Relaxed surfaces of AsP (R3m)

Miller indices refer to the conventional cell with roughly a = 3.5 Å, c = 10.0 Å. A slab's termination, or an adsorbate's site, needn't be the most stable one. Unless it was free, the lattice is the bulk crystal's, which may come from another functional.

A (0001) slab (5 As and 5 P atoms), relaxed in r2SCAN+rVV10 with the first 4 atoms held:
10
Lattice="3.6308 0 0 -1.8154 3.1444 0 0 0 28.4602" pbc="T T F"
P 0 0 11.489
As 1.815 1.048 13.628
P 0 2.096 14.833
As 0 0 16.972
As 0 0 6.938
P 1.815 1.048 8.156
As 0 2.096 10.286
P 1.815 1.048 18.175
As 0 2.096 20.332
P 0 0 21.551
